Relaxed structures: P42/mnm Bi2MgO6(101) on P21/c TaON(100)

1 cell of Bi2MgO6(101) on 2 of TaON(100), with [010] along [010]; the film is strained by +4.3% and −5.0% in the plane and +0.6% along its normal. The learned potential PET-MAD placed the film on the substrate, for up to three pairs of terminations. DFT then relaxed up to 6 Å on each side of the interface, with the rest of the substrate held and the rest of the film rigid, and the same atoms of each slab alone.

The interface (24 Bi, 12 Mg, 32 N, 104 O and 32 Ta atoms), relaxed in r2SCAN+rVV10:
204
Lattice="5.0313 0 0 0 10.3478 0 0 0 60.48" pbc="T T F"
O 1.169 0.209 7.324
O 1.349 2.797 7.324
O 1.169 5.383 7.324
O 1.349 7.971 7.324
Ta 2.158 1.402 8.466
Ta 0.357 3.987 8.469
Ta 2.158 6.575 8.466
Ta 0.357 9.161 8.469
N 3.767 0.172 9.057
N 3.779 2.757 9.059
N 3.767 5.346 9.057
N 3.779 7.931 9.059
N 1.295 0.059 9.811
N 1.22 2.645 9.812
N 1.295 5.233 9.811
N 1.22 7.819 9.812
Ta 4.754 1.399 10.426
Ta 2.793 3.986 10.424
Ta 4.754 6.573 10.426
Ta 2.793 9.16 10.424
O 3.395 2.288 11.552
O 4.152 4.875 11.551
O 3.395 7.462 11.552
O 4.152 10.049 11.551
O 0.858 1.373 12.205
O 1.659 3.96 12.203
O 0.858 6.547 12.205
O 1.659 9.134 12.203
Ta 2.291 2.242 13.308
Ta 0.225 4.829 13.308
Ta 2.291 7.416 13.308
Ta 0.225 10.003 13.308
N 3.742 0.995 14.039
N 3.805 3.582 14.039
N 3.742 6.169 14.039
N 3.805 8.756 14.039
N 1.29 0.886 14.599
N 1.226 3.473 14.599
N 1.29 6.06 14.599
N 1.226 8.647 14.599
Ta 4.807 2.226 15.33
Ta 2.74 4.813 15.33
Ta 4.807 7.4 15.33
Ta 2.74 9.987 15.33
O 4.168 0.496 16.454
O 3.379 3.083 16.454
O 4.168 5.67 16.454
O 3.379 8.257 16.454
O 0.864 2.208 17.072
O 1.652 4.795 17.072
O 0.864 7.382 17.072
O 1.652 9.969 17.072
Ta 0.225 0.478 18.196
Ta 2.291 3.065 18.196
Ta 0.225 5.652 18.196
Ta 2.291 8.239 18.196
N 3.742 1.818 18.927
N 3.805 4.405 18.927
N 3.742 6.992 18.927
N 3.805 9.579 18.927
N 1.29 1.709 19.487
N 1.226 4.296 19.487
N 1.29 6.883 19.487
N 1.226 9.47 19.487
Ta 2.74 0.463 20.218
Ta 4.807 3.049 20.218
Ta 2.74 5.636 20.218
Ta 4.807 8.223 20.218
O 4.17 1.315 21.326
O 3.348 3.877 21.31
O 3.365 9.055 21.345
O 4.155 6.51 21.353
O 1.646 0.434 21.967
O 0.845 3.034 21.952
O 1.638 5.613 21.971
O 0.847 8.211 21.972
Ta 0.215 1.301 23.079
Ta 2.29 3.873 23.06
Ta 0.239 6.494 23.093
Ta 2.303 9.067 23.106
N 3.817 0.039 23.715
N 3.835 5.164 23.664
N 3.713 2.615 23.804
N 3.739 7.779 23.969
N 1.242 2.579 24.377
N 1.282 7.736 24.367
N 1.256 10.331 24.414
N 1.313 5.137 24.45
Ta 4.755 3.922 25.024
Ta 4.818 9.1 25.047
Ta 2.708 1.344 25.157
Ta 2.718 6.378 25.166
O 4.067 5.304 26.143
O 3.534 10.129 26.126
O 4.005 2.582 26.301
O 4.646 8.095 26.756
O 1.782 1.528 26.872
O 2.13 6.877 26.88
Mg 3.421 9.261 27.873
Bi 3.014 2.32 28.321
O 2.211 4.21 28.254
Bi 0.73 7.27 28.347
O 1.56 9.241 28.339
O 4.104 0.595 28.634
O 4.81 5.557 28.697
O 4.462 8.502 29.671
O 1.579 1.733 29.761
O 2.217 6.915 29.758
Bi 3.172 5.062 29.902
Bi 0.615 10.273 29.906
O 4.091 3.197 29.96
O 1.574 4.481 31.174
O 2.18 9.637 31.157
Mg 0.605 2.704 31.288
Mg 3.143 7.869 31.312
O 4.744 0.888 31.511
O 4.077 6.108 31.476
O 2.187 2.151 32.591
O 1.55 7.336 32.582
Bi 3.127 0.311 32.724
Bi 0.619 5.483 32.726
O 4.688 3.671 32.867
O 4.089 8.846 32.871
O 2.176 4.926 34.075
O 1.576 10.1 34.078
Bi 3.137 3.112 34.222
Bi 0.612 8.285 34.22
O 4.093 1.271 34.347
O 4.686 6.445 34.349
O 1.554 2.486 35.491
O 2.193 7.657 35.492
Mg 0.615 0.694 35.648
Mg 3.132 5.869 35.65
O 4.071 4.083 35.804
O 4.71 9.254 35.804
O 2.17 0.121 36.947
O 1.579 5.293 36.949
Bi 0.619 3.451 37.077
Bi 3.127 8.627 37.075
O 4.688 1.639 37.218
O 4.089 6.814 37.222
O 2.176 2.895 38.426
O 1.576 8.068 38.429
Bi 3.137 1.08 38.574
Bi 0.612 6.254 38.57
O 4.686 4.413 38.699
O 4.093 9.587 38.698
O 1.554 0.454 39.842
O 2.193 5.625 39.843
Mg 3.132 3.837 40.001
Mg 0.615 9.01 39.999
O 4.071 2.051 40.155
O 4.71 7.222 40.155
O 1.579 3.261 41.3
O 2.17 8.438 41.298
Bi 0.619 1.419 41.428
Bi 3.127 6.596 41.426
O 4.089 4.782 41.573
O 4.688 9.955 41.569
O 2.176 0.863 42.777
O 1.576 6.036 42.78
Bi 0.612 4.222 42.921
Bi 3.137 9.396 42.924
O 4.093 7.555 43.049
O 4.686 2.381 43.05
O 2.193 3.593 44.194
O 1.554 8.77 44.193
Mg 3.132 1.805 44.352
Mg 0.615 6.979 44.35
O 4.071 0.019 44.506
O 4.71 5.191 44.506
O 2.17 6.406 45.649
O 1.579 1.229 45.651
Bi 3.127 4.564 45.777
Bi 0.619 9.736 45.779
O 4.089 2.751 45.924
O 4.688 7.923 45.92
O 1.576 4.004 47.131
O 2.176 9.179 47.128
Bi 0.612 2.19 47.272
Bi 3.137 7.364 47.275
O 4.686 0.349 47.401
O 4.093 5.523 47.4
O 2.233 1.587 48.482
O 1.512 6.794 48.554
Mg 0.611 5.005 48.685
Mg 3.117 10.133 48.7
O 4.755 3.201 48.857
O 4.055 8.345 48.886
O 2.17 4.437 49.907
Bi 3.15 2.605 50.038
O 1.568 9.657 50.043
O 4.077 0.762 50.24
Bi 0.62 7.778 50.18
O 4.754 5.916 50.466
O 1.702 1.991 51.374
O 2.292 7.311 51.391
Bi 0.508 0.262 51.608
Bi 2.961 5.409 51.565
O 4.1 3.598 51.667
O 4.809 8.701 51.864
Mg 0.702 3.114 52.672
O 1.759 4.715 53.004
O 0.029 1.294 53.233

The strained slab of P42/mnm Bi2MgO6(101) alone (24 Bi, 12 Mg and 72 O atoms), relaxed in r2SCAN+rVV10:
108
Lattice="5.0313 0 0 0 10.3478 0 0 0 40.32" pbc="T T F"
O 2.26 1.111 6.918
O 3.99 8.021 7.166
Mg 2.933 9.63 7.483
O 1.989 4.049 8.304
Bi 2.715 2.141 8.544
O 1.293 9.151 8.502
Bi 0.151 7.344 8.613
O 3.918 0.416 8.794
O 4.519 5.448 8.795
O 1.94 6.83 9.703
O 1.27 1.643 9.928
Bi 2.843 4.969 9.985
O 3.78 3.089 10.117
Bi 0.332 10.155 10.121
O 4.389 8.32 10.264
O 1.244 4.411 11.29
O 1.929 9.553 11.317
Mg 0.299 2.623 11.456
Mg 2.824 7.747 11.47
O 3.724 5.958 11.623
O 4.455 0.817 11.694
O 1.248 7.238 12.736
O 1.89 2.066 12.752
Bi 2.827 0.219 12.886
Bi 0.319 5.391 12.888
O 4.388 3.579 13.029
O 3.789 8.754 13.033
O 1.876 4.834 14.237
O 1.276 10.008 14.241
Bi 2.838 3.02 14.385
Bi 0.312 8.193 14.382
O 3.793 1.179 14.509
O 4.386 6.353 14.511
O 1.254 2.393 15.653
O 1.893 7.565 15.654
Mg 0.315 0.602 15.81
Mg 2.832 5.777 15.813
O 3.771 3.991 15.966
O 4.41 9.162 15.966
O 1.871 0.029 17.109
O 1.28 5.201 17.111
Bi 0.319 3.359 17.239
Bi 2.827 8.536 17.237
O 4.388 1.547 17.38
O 3.789 6.722 17.384
O 1.876 2.803 18.588
O 1.276 7.976 18.591
Bi 2.838 0.988 18.736
Bi 0.312 6.162 18.733
O 4.386 4.321 18.862
O 3.793 9.495 18.86
O 1.254 0.362 20.005
O 1.893 5.533 20.005
Mg 2.832 3.745 20.164
Mg 0.315 8.918 20.161
O 3.771 1.959 20.317
O 4.41 7.13 20.317
O 1.28 3.169 21.462
O 1.871 8.345 21.46
Bi 0.319 1.327 21.59
Bi 2.827 6.504 21.588
O 3.789 4.69 21.735
O 4.388 9.863 21.731
O 1.876 0.771 22.939
O 1.276 5.944 22.942
Bi 0.312 4.13 23.084
Bi 2.838 9.304 23.087
O 4.386 2.289 23.213
O 3.793 7.463 23.211
O 1.893 3.501 24.356
O 1.254 8.678 24.355
Mg 2.832 1.713 24.515
Mg 0.315 6.887 24.512
O 4.41 5.098 24.668
O 3.771 10.275 24.668
O 1.28 1.137 25.813
O 1.871 6.314 25.811
Bi 2.827 4.472 25.939
Bi 0.319 9.643 25.941
O 3.789 2.659 26.086
O 4.388 7.831 26.082
O 1.276 3.912 27.293
O 1.876 9.087 27.29
Bi 0.312 2.098 27.435
Bi 2.838 7.272 27.438
O 4.386 0.258 27.564
O 3.793 5.431 27.562
O 1.933 1.495 28.644
O 1.212 6.702 28.716
Mg 0.311 4.913 28.847
Mg 2.817 10.041 28.863
O 4.455 3.11 29.02
O 3.755 8.253 29.048
O 1.87 4.345 30.069
Bi 2.85 2.513 30.2
O 1.269 9.565 30.205
Bi 0.32 7.686 30.342
O 3.777 0.67 30.402
O 4.455 5.824 30.628
O 1.402 1.899 31.537
O 1.992 7.22 31.553
Bi 2.661 5.317 31.727
Bi 0.208 0.17 31.77
O 3.8 3.506 31.829
O 4.509 8.609 32.027
Mg 0.402 3.022 32.834
O 1.46 4.623 33.167
O 4.76 1.202 33.395

The interface (24 Bi, 12 Mg, 32 N, 104 O and 32 Ta atoms), relaxed in r2SCAN+rVV10:
204
Lattice="5.0313 0 0 0 10.3478 0 0 0 60.48" pbc="T T F"
O 1.169 0.209 7.805
O 1.349 2.797 7.804
O 1.169 5.383 7.805
O 1.349 7.971 7.804
Ta 2.158 1.402 8.947
Ta 2.158 6.575 8.947
Ta 0.357 3.987 8.95
Ta 0.357 9.161 8.95
N 3.767 0.172 9.538
N 3.779 2.757 9.54
N 3.767 5.346 9.538
N 3.779 7.931 9.54
N 1.295 0.059 10.292
N 1.22 2.645 10.293
N 1.295 5.233 10.292
N 1.22 7.819 10.293
Ta 4.754 1.399 10.907
Ta 2.793 3.986 10.905
Ta 4.754 6.573 10.907
Ta 2.793 9.16 10.905
O 3.395 2.288 12.033
O 4.152 4.875 12.031
O 3.395 7.462 12.033
O 4.152 10.049 12.031
O 0.858 1.373 12.685
O 1.659 3.96 12.684
O 0.858 6.547 12.685
O 1.659 9.134 12.684
Ta 2.291 2.242 13.789
Ta 0.225 4.829 13.789
Ta 2.291 7.416 13.789
Ta 0.225 10.003 13.789
N 3.742 0.995 14.52
N 3.805 3.582 14.52
N 3.742 6.169 14.52
N 3.805 8.756 14.52
N 1.29 0.886 15.08
N 1.226 3.473 15.08
N 1.29 6.06 15.08
N 1.226 8.647 15.08
Ta 4.807 2.226 15.811
Ta 2.74 4.813 15.811
Ta 4.807 7.4 15.811
Ta 2.74 9.987 15.811
O 4.168 0.496 16.935
O 3.379 3.083 16.935
O 4.168 5.67 16.935
O 3.379 8.257 16.935
O 0.864 2.208 17.553
O 1.652 4.795 17.553
O 0.864 7.382 17.553
O 1.652 9.969 17.553
Ta 0.225 0.478 18.677
Ta 2.291 3.065 18.677
Ta 0.225 5.652 18.677
Ta 2.291 8.239 18.677
N 3.742 1.818 19.408
N 3.805 4.405 19.408
N 3.742 6.992 19.408
N 3.805 9.579 19.408
N 1.29 1.709 19.968
N 1.226 4.296 19.968
N 1.29 6.883 19.968
N 1.226 9.47 19.968
Ta 2.74 0.463 20.699
Ta 4.807 3.049 20.699
Ta 2.74 5.636 20.699
Ta 4.807 8.223 20.699
O 4.18 1.292 21.813
O 3.369 3.896 21.797
O 4.161 6.499 21.82
O 3.378 9.071 21.833
O 0.864 3.022 22.422
O 1.642 5.62 22.42
O 1.668 0.439 22.47
O 0.86 8.21 22.454
Ta 2.297 3.881 23.531
Ta 0.227 1.266 23.57
Ta 0.208 6.479 23.556
Ta 2.3 9.063 23.601
N 3.743 2.602 24.2
N 3.804 5.2 24.212
N 3.836 0.01 24.32
N 3.743 7.809 24.366
N 1.301 2.532 24.826
N 1.21 5.13 24.8
N 1.298 7.708 24.852
N 1.222 10.266 24.932
Ta 2.813 1.336 25.548
Ta 4.836 3.834 25.523
Ta 2.689 6.412 25.551
Ta 4.865 8.955 25.691
O 3.155 4.553 26.424
O 4.45 6.905 26.534
O 4.195 2.087 26.625
O 3.351 9.914 26.706
O 1.725 1.665 27.349
O 0.39 4.138 27.414
O 2.226 6.582 27.531
O 0.734 8.83 27.499
Bi 3.961 5.48 28.14
Bi 1.939 10.274 28.268
Mg 0.041 2.423 28.43
Mg 1.449 7.485 29.117
O 0.131 0.531 29.219
O 3.142 3.963 29.278
O 2.822 8.915 29.446
O 0.414 5.872 29.518
O 0.717 2.851 30.444
O 2.893 1.125 30.558
O 2.777 6.44 30.611
O 0.201 8.139 30.598
Bi 1.704 4.655 30.651
Bi 4.2 9.91 30.785
O 0.664 0.083 32.11
Bi 1.676 1.872 32.135
O 0.223 5.202 32.091
Bi 4.235 7.004 32.113
O 2.676 3.672 32.254
O 3.239 8.833 32.311
O 0.115 2.458 33.398
O 0.754 7.635 33.398
Mg 4.207 4.249 33.555
Mg 1.693 9.423 33.557
O 2.633 0.861 33.711
O 3.272 6.037 33.711
O 0.732 4.822 34.854
O 0.141 9.999 34.856
Bi 4.212 1.492 34.983
Bi 1.688 6.664 34.981
O 3.249 3.305 35.124
O 2.65 8.477 35.128
O 0.738 2.049 36.332
O 0.138 7.224 36.336
Bi 1.699 3.864 36.48
Bi 4.205 9.038 36.477
O 3.247 0.53 36.606
O 2.655 5.705 36.605
O 0.115 4.49 37.749
O 0.754 9.666 37.749
Mg 1.693 1.107 37.908
Mg 4.207 6.281 37.906
O 2.633 2.892 38.062
O 3.272 8.069 38.062
O 0.141 1.683 39.207
O 0.732 6.854 39.205
Bi 4.212 3.524 39.334
Bi 1.688 8.696 39.332
O 2.65 0.161 39.479
O 3.249 5.336 39.475
O 0.738 4.081 40.683
O 0.138 9.255 40.687
Bi 4.205 0.722 40.828
Bi 1.699 5.895 40.831
O 3.247 2.562 40.957
O 2.655 7.736 40.956
O 0.754 1.35 42.1
O 0.115 6.521 42.1
Mg 1.693 3.138 42.259
Mg 4.207 8.313 42.257
O 2.633 4.924 42.413
O 3.272 10.101 42.413
O 0.141 3.714 43.558
O 0.732 8.886 43.556
Bi 1.688 0.38 43.683
Bi 4.212 5.556 43.685
O 2.65 2.193 43.83
O 3.249 7.368 43.826
O 0.138 0.939 45.038
O 0.738 6.112 45.034
Bi 4.205 2.753 45.179
Bi 1.699 7.927 45.182
O 3.247 4.594 45.308
O 2.655 9.768 45.307
O 0.754 3.382 46.451
O 0.115 8.553 46.451
Mg 1.693 5.17 46.61
Mg 4.207 10.345 46.608
O 3.272 1.785 46.764
O 2.633 6.956 46.764
O 0.763 0.525 47.859
O 0.109 5.7 47.861
Bi 1.681 2.374 48.024
Bi 4.22 7.548 48.027
O 2.613 4.208 48.182
O 3.288 9.383 48.181
O 0.166 2.933 49.427
O 0.705 8.108 49.428
Bi 4.181 4.733 49.473
Bi 1.722 9.908 49.474
O 2.669 1.403 49.65
O 3.233 6.575 49.651
O 0.234 0.252 50.759
O 0.633 5.428 50.762
O 3.227 3.7 51.047
O 2.678 8.871 51.046
Mg 4.263 1.976 51.06
Mg 1.632 7.151 51.065
Bi 1.628 4.325 52.195
Bi 4.272 9.502 52.196
O 0.576 2.733 52.55
O 0.297 7.915 52.557
O 3.477 0.872 52.691
O 2.416 6.045 52.694

The strained slab of P42/mnm Bi2MgO6(101) alone (24 Bi, 12 Mg and 72 O atoms), relaxed in r2SCAN+rVV10:
108
Lattice="5.0313 0 0 0 10.3478 0 0 0 38.4" pbc="T T F"
O 4.929 3.332 6.589
O 1.015 8.505 6.589
O 2.831 1.479 6.74
O 3.109 6.652 6.74
Bi 4.152 5.054 7.088
Bi 1.79 10.228 7.089
O 0.177 0.501 8.228
Mg 4.162 2.228 8.213
O 0.733 5.676 8.229
Mg 1.78 7.402 8.214
O 3.17 3.962 8.534
O 2.772 9.136 8.536
O 0.731 2.802 9.636
O 0.179 7.977 9.635
Bi 1.678 4.647 9.804
Bi 4.264 9.822 9.806
O 3.246 1.275 9.866
O 2.697 6.448 9.865
O 0.115 5.172 11.103
O 0.797 10.345 11.102
Bi 4.215 7.006 11.249
Bi 1.728 1.831 11.25
O 2.634 3.682 11.429
O 3.309 8.855 11.43
O 0.135 2.419 12.516
O 0.774 7.595 12.516
Mg 4.228 4.21 12.673
Mg 1.713 9.383 12.675
O 2.653 0.821 12.829
O 3.292 5.998 12.829
O 0.752 4.783 13.972
O 0.161 9.959 13.974
Bi 4.232 1.453 14.101
Bi 1.708 6.625 14.099
O 3.269 3.265 14.243
O 2.67 8.438 14.246
O 0.758 2.01 15.45
O 0.158 7.184 15.454
Bi 1.719 3.824 15.598
Bi 4.225 8.998 15.595
O 3.267 0.491 15.724
O 2.675 5.665 15.723
O 0.135 4.45 16.867
O 0.774 9.627 16.867
Mg 1.713 1.067 17.026
Mg 4.228 6.242 17.024
O 2.653 2.853 17.18
O 3.292 8.03 17.18
O 0.161 1.643 18.325
O 0.752 6.815 18.323
Bi 4.232 3.485 18.452
Bi 1.708 8.656 18.45
O 2.67 0.122 18.597
O 3.269 5.297 18.594
O 0.758 4.041 19.802
O 0.158 9.216 19.805
Bi 4.225 0.682 19.946
Bi 1.719 5.856 19.949
O 3.267 2.523 20.075
O 2.675 7.697 20.074
O 0.774 1.311 21.218
O 0.135 6.482 21.218
Mg 1.713 3.099 21.377
Mg 4.228 8.274 21.375
O 2.653 4.885 21.531
O 3.292 10.062 21.531
O 0.161 3.675 22.676
O 0.752 8.846 22.674
Bi 1.708 0.34 22.801
Bi 4.232 5.517 22.803
O 2.67 2.154 22.948
O 3.269 7.329 22.945
O 0.158 0.9 24.156
O 0.758 6.073 24.152
Bi 4.225 2.714 24.297
Bi 1.719 7.888 24.3
O 3.267 4.555 24.426
O 2.675 9.729 24.425
O 0.774 3.343 25.569
O 0.135 8.514 25.569
Mg 1.713 5.131 25.728
Mg 4.228 10.305 25.726
O 3.292 1.746 25.882
O 2.653 6.917 25.882
O 0.783 0.486 26.977
O 0.129 5.661 26.979
Bi 1.701 2.334 27.142
Bi 4.24 7.509 27.145
O 2.633 4.169 27.3
O 3.308 9.344 27.299
O 0.186 2.894 28.545
O 0.725 8.068 28.546
Bi 4.202 4.693 28.591
Bi 1.743 9.868 28.592
O 2.689 1.363 28.768
O 3.253 6.536 28.769
O 0.255 0.213 29.877
O 0.653 5.388 29.88
Mg 4.283 1.937 30.178
O 3.247 3.661 30.165
Mg 1.653 7.112 30.183
O 2.698 8.832 30.164
Bi 1.648 4.286 31.313
Bi 4.293 9.462 31.314
O 0.596 2.693 31.668
O 0.317 7.876 31.675
O 3.497 0.833 31.809
O 2.437 6.006 31.813
